Relaxed structures from a DFT study of Mn at the Σ11 (113)[1-10] symmetric tilt grain boundary in fcc Ir

They can include metastable forms and reference structures, such as a clean host or a free molecule. Learned potentials proposed many of the starting structures, and made any amorphous part.

A bicrystal and its third vector (Ir153Mn, net moment 2.9 μB), relaxed in r2SCAN:
154
Lattice="9.5158 -4.5086 -0.0001 0 9.0173 0.0003 0.0002 0.0009 25.753" pbc="T T T"
Ir 7.478 -2.275 0
Ir 0.681 2.235 -0.001
Ir 3.399 2.235 -0.001
Ir 6.118 2.234 0.001
Ir 2.04 6.744 0
Ir 2.04 0.204 1.29
Ir 4.759 0.206 1.291
Ir 7.479 0.207 1.292
Ir 0.681 4.716 1.291
Ir 3.4 4.716 1.291
Ir 6.117 4.716 1.292
Ir 8.837 4.715 1.291
Ir 6.12 -1.834 2.343
Ir 8.837 -1.836 2.339
Ir 2.04 2.673 2.339
Ir 4.759 2.673 2.34
Ir 7.476 2.674 2.343
Ir 0.68 7.181 2.34
Ir 3.4 7.181 2.34
Ir 0.681 0.621 3.555
Ir 3.4 0.621 3.555
Ir 6.119 0.623 3.556
Ir 8.838 0.622 3.556
Ir 2.04 5.129 3.557
Ir 4.758 5.131 3.556
Ir 7.477 5.131 3.556
Ir 4.759 -1.437 4.694
Ir 7.482 -1.436 4.702
Ir 0.682 3.072 4.692
Ir 3.398 3.072 4.692
Ir 6.114 3.073 4.702
Ir 8.837 3.072 4.694
Ir 2.04 7.581 4.696
Ir 8.839 -3.482 5.859
Ir 2.04 1.028 5.864
Ir 4.757 1.027 5.859
Ir 7.478 1.027 5.863
Ir 0.681 5.534 5.866
Ir 3.399 5.534 5.865
Ir 6.118 5.535 5.863
Ir 3.4 -1.027 7.015
Ir 6.118 -1.024 7.015
Ir 8.832 -1.026 7.009
Ir 2.04 3.485 7.023
Ir 4.764 3.483 7.009
Ir 7.478 3.485 7.015
Ir 0.68 7.99 7.016
Ir 7.481 -3.075 8.188
Ir 0.684 1.443 8.184
Ir 3.397 1.443 8.184
Ir 6.115 1.434 8.188
Ir 8.838 1.438 8.186
Ir 4.759 5.947 8.186
Ir 2.04 5.95 8.199
Ir 2.04 -0.628 9.326
Ir 4.757 -0.613 9.318
Ir 7.48 -0.617 9.322
Ir 0.69 3.892 9.324
Ir 3.39 3.892 9.324
Ir 6.116 3.892 9.322
Ir 8.84 3.895 9.318
Ir 6.117 -2.671 10.539
Ir 8.85 -2.658 10.537
Ir 2.04 1.841 10.539
Ir 7.479 1.838 10.539
Ir 4.746 1.85 10.538
Ir 0.683 6.344 10.542
Ir 3.397 6.344 10.542
Ir 0.68 -0.201 11.588
Ir 3.4 -0.201 11.588
Ir 6.11 -0.2 11.583
Ir 8.842 -0.211 11.579
Mn 2.04 4.302 11.616
Ir 4.755 4.298 11.579
Ir 7.487 4.309 11.583
Ir 4.754 -2.241 12.868
Ir 7.478 -2.229 12.875
Ir 0.671 2.284 12.871
Ir 3.409 2.284 12.871
Ir 6.119 2.279 12.875
Ir 8.842 2.267 12.868
Ir 2.04 6.8 12.888
Ir 2.04 4.325 14.149
Ir 0.679 -0.203 14.17
Ir 3.402 -0.203 14.17
Ir 6.116 -0.205 14.165
Ir 8.844 -0.202 14.159
Ir 4.752 4.306 14.159
Ir 7.481 4.304 14.165
Ir 6.119 -2.67 15.212
Ir 8.839 -2.668 15.214
Ir 2.04 1.847 15.195
Ir 4.758 1.841 15.215
Ir 7.477 1.839 15.212
Ir 0.683 6.349 15.211
Ir 3.398 6.349 15.211
Ir 2.04 -0.618 16.432
Ir 4.76 -0.617 16.431
Ir 7.477 -0.617 16.425
Ir 0.679 3.887 16.432
Ir 3.402 3.887 16.432
Ir 6.119 3.892 16.426
Ir 8.837 3.891 16.431
Ir 7.478 -3.068 17.568
Ir 0.682 1.439 17.568
Ir 3.398 1.439 17.568
Ir 6.119 1.441 17.569
Ir 8.837 1.441 17.567
Ir 2.04 5.948 17.568
Ir 4.759 5.949 17.567
Ir 3.4 -1.023 18.736
Ir 6.119 -1.023 18.736
Ir 8.84 -1.022 18.731
Ir 2.04 3.486 18.734
Ir 4.757 3.487 18.731
Ir 7.477 3.486 18.736
Ir 0.68 7.994 18.737
Ir 8.837 -3.48 19.889
Ir 2.04 1.028 19.89
Ir 4.759 1.028 19.889
Ir 7.478 1.028 19.89
Ir 0.681 5.537 19.89
Ir 3.4 5.537 19.89
Ir 6.119 5.537 19.89
Ir 4.759 -1.435 21.057
Ir 7.479 -1.435 21.056
Ir 0.68 3.074 21.058
Ir 3.4 3.074 21.058
Ir 6.118 3.074 21.056
Ir 8.837 3.073 21.058
Ir 2.04 7.582 21.059
Ir 0.68 0.624 22.196
Ir 3.4 0.624 22.196
Ir 6.118 0.624 22.196
Ir 8.837 0.624 22.196
Ir 2.04 5.132 22.197
Ir 4.76 5.132 22.196
Ir 7.478 5.133 22.196
Ir 6.119 -1.834 23.414
Ir 8.837 -1.834 23.412
Ir 2.04 2.674 23.411
Ir 4.759 2.675 23.412
Ir 7.478 2.674 23.414
Ir 0.681 7.183 23.412
Ir 3.4 7.183 23.412
Ir 2.04 0.208 24.461
Ir 4.759 0.207 24.462
Ir 7.478 0.208 24.463
Ir 0.681 4.716 24.462
Ir 3.4 4.716 24.461
Ir 6.118 4.716 24.463
Ir 8.837 4.715 24.462
Ir 8.838 2.235 25.749
Ir 4.758 6.744 25.749

A bicrystal and its third vector (Ir65Mn, net moment 2.7 μB), relaxed in r2SCAN:
66
Lattice="4.0782 -4.5086 -0.0002 4.0782 4.5086 0 -0.0004 0.0006 25.7422" pbc="T T T"
Ir 4.76 -2.274 -0.002
Ir 3.399 2.233 -0.001
Ir 6.118 2.23 0.003
Ir 2.039 0.208 1.294
Ir 4.758 0.206 1.293
Ir 7.479 0.205 1.293
Ir 3.398 -1.835 2.343
Ir 6.118 -1.835 2.342
Ir 4.761 2.674 2.344
Ir 0.68 0.62 3.557
Ir 3.4 0.62 3.557
Ir 6.118 0.622 3.557
Ir 2.04 -1.435 4.709
Ir 4.759 -1.437 4.692
Ir 3.399 3.072 4.693
Ir 3.4 -3.483 5.863
Ir 2.04 1.029 5.866
Ir 4.759 1.026 5.863
Ir 3.397 -1.026 7.011
Ir 6.118 -1.022 7.019
Ir 4.762 3.482 7.012
Ir 4.762 -3.066 8.19
Ir 3.396 1.442 8.19
Ir 6.118 1.433 8.204
Ir 2.04 -0.622 9.324
Ir 4.77 -0.607 9.32
Ir 7.466 -0.608 9.32
Ir 3.404 -2.657 10.542
Ir 2.039 1.836 10.536
Ir 4.753 1.851 10.543
Ir 0.668 -0.205 11.578
Ir 3.411 -0.205 11.578
Mn 6.117 -0.203 11.609
Ir 2.039 -2.212 12.884
Ir 4.747 -2.235 12.859
Ir 3.41 2.274 12.859
Ir 6.117 -0.187 14.141
Ir 0.667 -0.201 14.157
Ir 3.412 -0.201 14.157
Ir 3.396 -2.665 15.204
Ir 2.039 1.845 15.186
Ir 4.76 1.843 15.204
Ir 2.039 -0.613 16.417
Ir 4.758 -0.618 16.427
Ir 7.477 -0.618 16.427
Ir 4.76 -3.067 17.557
Ir 3.396 1.441 17.557
Ir 6.117 1.441 17.558
Ir 3.4 -1.022 18.723
Ir 6.117 -1.022 18.728
Ir 4.757 3.487 18.723
Ir 3.399 -3.48 19.881
Ir 2.039 1.026 19.882
Ir 4.758 1.029 19.88
Ir 2.039 -1.435 21.047
Ir 4.758 -1.437 21.051
Ir 3.399 3.071 21.051
Ir 0.68 0.621 22.187
Ir 3.399 0.62 22.187
Ir 6.118 0.621 22.185
Ir 3.4 -1.835 23.404
Ir 6.118 -1.834 23.402
Ir 4.759 2.674 23.404
Ir 2.04 0.206 24.453
Ir 4.759 0.207 24.452
Ir 7.479 0.207 24.453

A bicrystal and its third vector (Ir21Mn, net moment 3.2 μB), relaxed in r2SCAN:
22
Lattice="2.7188 0 0 1.3594 4.5086 0.0056 0.0003 0.0321 25.6945" pbc="T T T"
Ir 2.038 0.213 1.299
Ir 2.038 2.675 2.347
Ir 0.679 0.623 3.557
Ir 3.398 3.076 4.706
Ir 2.038 1.027 5.866
Ir 2.038 3.479 7.003
Ir 0.679 1.445 8.211
Ir 3.398 3.912 9.323
Ir 2.039 1.848 10.525
Mn 2.039 4.318 11.576
Ir 3.398 2.342 12.84
Ir 2.039 4.376 14.099
Ir 2.039 1.905 15.146
Ir 3.399 3.949 16.385
Ir 0.68 1.498 17.514
Ir 2.039 3.545 18.675
Ir 2.039 1.089 19.839
Ir 3.399 3.135 21.004
Ir 0.68 0.684 22.139
Ir 2.039 2.735 23.36
Ir 2.039 0.268 24.408
Ir 0.679 2.265 25.691
